Relaxed structures: Nb2Mo2AlC3

The amount of P in Nb2Mo2AlC3 was varied, by putting it in place of one C atom (next to 3 Mo and 3 Nb) in cells of 64 and 16 atoms. In each cell the atoms and the lattice relaxed.

P substituting for C (next to 3 Mo and 3 Nb) in Nb2Mo2AlC3 (P63/mmc), 4.17% P, relaxed in r2SCAN:
{"group": "P3m1", "cell": {"a": 6.274, "c": 23.707}, "sites": [["Al", "1a", 0, 0, 0.2491], ["Al", "1c", "2/3", "1/3", 0.7558], ["Al", "3d", 0, 0.5, 0.2491], ["Al", "3d", 0.1759, 0.3518, 0.7519], ["C", "1a", 0, 0, 0.8886], ["C", "1b", "1/3", "2/3", 0.0005], ["C", "1b", "1/3", "2/3", 0.4974], ["C", "1c", "2/3", "1/3", 0.1122], ["C", "1c", "2/3", "1/3", 0.3857], ["C", "3d", 0.0018, 0.5009, 0.6104], ["C", "3d", 0.1667, 0.3334, 0.1122], ["C", "3d", 0.1668, 0.3337, 0.3861], ["C", "3d", 0.3332, 0.1666, 0.0005], ["C", "3d", 0.3344, 0.1672, 0.4983], ["C", "3d", 0.5007, 0.0015, 0.889], ["Mo", "1b", "1/3", "2/3", 0.156], ["Mo", "1b", "1/3", "2/3", 0.342], ["Mo", "1b", "1/3", "2/3", 0.6542], ["Mo", "1b", "1/3", "2/3", 0.8462], ["Mo", "3d", 0.3323, 0.1662, 0.3419], ["Mo", "3d", 0.3333, 0.1666, 0.1561], ["Mo", "3d", 0.3335, 0.1668, 0.8444], ["Mo", "3d", 0.3769, 0.1884, 0.662], ["Nb", "1a", 0, 0, 0.0575], ["Nb", "1a", 0, 0, 0.4411], ["Nb", "1c", "2/3", "1/3", 0.5552], ["Nb", "1c", "2/3", "1/3", 0.9436], ["Nb", "3d", 0.1664, 0.3328, 0.9436], ["Nb", "3d", 0.1714, 0.3428, 0.5533], ["Nb", "3d", 0.5001, 0.0001, 0.0574], ["Nb", "3d", 0.5003, 0.0006, 0.4415], ["P", "1a", 0, 0, 0.6218]]}

P substituting for C (next to 3 Mo and 3 Nb) in Nb2Mo2AlC3 (P63/mmc), 4.17% P, relaxed in PBEsol:
{"group": "P3m1", "cell": {"a": 6.229, "c": 23.598}, "sites": [["Al", "1a", 0, 0, 0.2491], ["Al", "1c", "2/3", "1/3", 0.756], ["Al", "3d", 0.1737, 0.3475, 0.7518], ["Al", "3d", 0.5, 0.0001, 0.249], ["C", "1a", 0, 0, 0.889], ["C", "1b", "1/3", "2/3", 0.0007], ["C", "1b", "1/3", "2/3", 0.4969], ["C", "1c", "2/3", "1/3", 0.1122], ["C", "1c", "2/3", "1/3", 0.3857], ["C", "3d", 0.0013, 0.5006, 0.6104], ["C", "3d", 0.1667, 0.3334, 0.1122], ["C", "3d", 0.1668, 0.3335, 0.3862], ["C", "3d", 0.3333, 0.1666, 0.0006], ["C", "3d", 0.3345, 0.1673, 0.4982], ["C", "3d", 0.5006, 0.0011, 0.8891], ["Mo", "1b", "1/3", "2/3", 0.1561], ["Mo", "1b", "1/3", "2/3", 0.3419], ["Mo", "1b", "1/3", "2/3", 0.6544], ["Mo", "1b", "1/3", "2/3", 0.8461], ["Mo", "3d", 0.3324, 0.1662, 0.3417], ["Mo", "3d", 0.3331, 0.1666, 0.8447], ["Mo", "3d", 0.3333, 0.1666, 0.1562], ["Mo", "3d", 0.376, 0.188, 0.6622], ["Nb", "1a", 0, 0, 0.0574], ["Nb", "1a", 0, 0, 0.4413], ["Nb", "1c", "2/3", "1/3", 0.5551], ["Nb", "1c", "2/3", "1/3", 0.9439], ["Nb", "3d", 0.1665, 0.333, 0.944], ["Nb", "3d", 0.1719, 0.3439, 0.5527], ["Nb", "3d", 0.5001, 0.0001, 0.0573], ["Nb", "3d", 0.5002, 0.0004, 0.4417], ["P", "1a", 0, 0, 0.6208]]}

P substituting for C (next to 3 Mo and 3 Nb) in Nb2Mo2AlC3 (P63/mmc), 4.17% P, relaxed in HSE06:
{"group": "P3m1", "cell": {"a": 6.239, "c": 23.588}, "sites": [["Al", "1a", 0, 0, 0.2492], ["Al", "1c", "2/3", "1/3", 0.7555], ["Al", "3d", 0.0005, 0.5002, 0.2492], ["Al", "3d", 0.1753, 0.3505, 0.7516], ["C", "1a", 0, 0, 0.8887], ["C", "1b", "1/3", "2/3", 0.0003], ["C", "1b", "1/3", "2/3", 0.4983], ["C", "1c", "2/3", "1/3", 0.1119], ["C", "1c", "2/3", "1/3", 0.3862], ["C", "3d", 0.0026, 0.5013, 0.6098], ["C", "3d", 0.1666, 0.3332, 0.1118], ["C", "3d", 0.1669, 0.3338, 0.3866], ["C", "3d", 0.3332, 0.1666, 0.0003], ["C", "3d", 0.334, 0.167, 0.4985], ["C", "3d", 0.5007, 0.0013, 0.8891], ["Mo", "1b", "1/3", "2/3", 0.1552], ["Mo", "1b", "1/3", "2/3", 0.343], ["Mo", "1b", "1/3", "2/3", 0.6538], ["Mo", "1b", "1/3", "2/3", 0.8466], ["Mo", "3d", 0.3328, 0.1664, 0.343], ["Mo", "3d", 0.3333, 0.1666, 0.1554], ["Mo", "3d", 0.3339, 0.1669, 0.8448], ["Mo", "3d", 0.3775, 0.1887, 0.6605], ["Nb", "1a", 0, 0, 0.0574], ["Nb", "1a", 0, 0, 0.4413], ["Nb", "1c", "2/3", "1/3", 0.5551], ["Nb", "1c", "2/3", "1/3", 0.9434], ["Nb", "3d", 0.1665, 0.333, 0.9435], ["Nb", "3d", 0.1702, 0.3405, 0.5541], ["Nb", "3d", 0.5001, 0.0001, 0.0573], ["Nb", "3d", 0.5005, 0.0011, 0.4415], ["P", "1a", 0, 0, 0.6231]]}

P substituting for C (next to 3 Mo and 3 Nb) in Nb2Mo2AlC3 (P63/mmc), 16.7% P, relaxed in r2SCAN:
16
Lattice="3.1062 0 0 -1.5531 2.6901 0 0 0 24.7993" pbc="T T T"
C 0 0 0.12
Nb 0 1.793 1.473
C 1.553 0.897 2.782
Mo 0 0 3.842
Al 0 1.793 6.054
Mo 0 0 8.216
C 1.553 0.897 9.346
Nb 0 1.793 10.697
C 0 0 12.005
Nb 1.553 0.897 13.232
P 0 1.793 15.284
Mo 0 0 16.921
Al 1.553 0.897 19.004
Mo 0 0 21.199
C 0 1.793 22.256
Nb 1.553 0.897 23.565

P substituting for C (next to 3 Mo and 3 Nb) in Nb2Mo2AlC3 (P63/mmc), 16.7% P, relaxed in PBEsol:
16
Lattice="3.0824 0 0 -1.5412 2.6694 0 0 0 24.7034" pbc="T T T"
C 0 0 0.122
Nb 0 1.78 1.464
C 1.541 0.89 2.77
Mo 0 0 3.828
Al 0 1.78 6.029
Mo 0 0 8.186
C 1.541 0.89 9.309
Nb 0 1.78 10.652
C 0 0 11.952
Nb 1.541 0.89 13.179
P 0 1.78 15.212
Mo 0 0 16.86
Al 1.541 0.89 18.934
Mo 0 0 21.12
C 0 1.78 22.175
Nb 1.541 0.89 23.482

P substituting for C (next to 3 Mo and 3 Nb) in Nb2Mo2AlC3 (P63/mmc), 16.7% P, relaxed in HSE06:
16
Lattice="3.0842 0 0 -1.5421 2.671 0 0 0 24.7254" pbc="T T T"
C 0 0 0.121
Nb 0 1.781 1.473
C 1.542 0.89 2.77
Mo 0 0 3.813
Al 0 1.781 6.041
Mo 0 0 8.201
C 1.542 0.89 9.319
Nb 0 1.781 10.658
C 0 0 11.956
Nb 1.542 0.89 13.188
P 0 1.781 15.234
Mo 0 0 16.863
Al 1.542 0.89 18.947
Mo 0 0 21.153
C 0 1.781 22.203
Nb 1.542 0.89 23.501
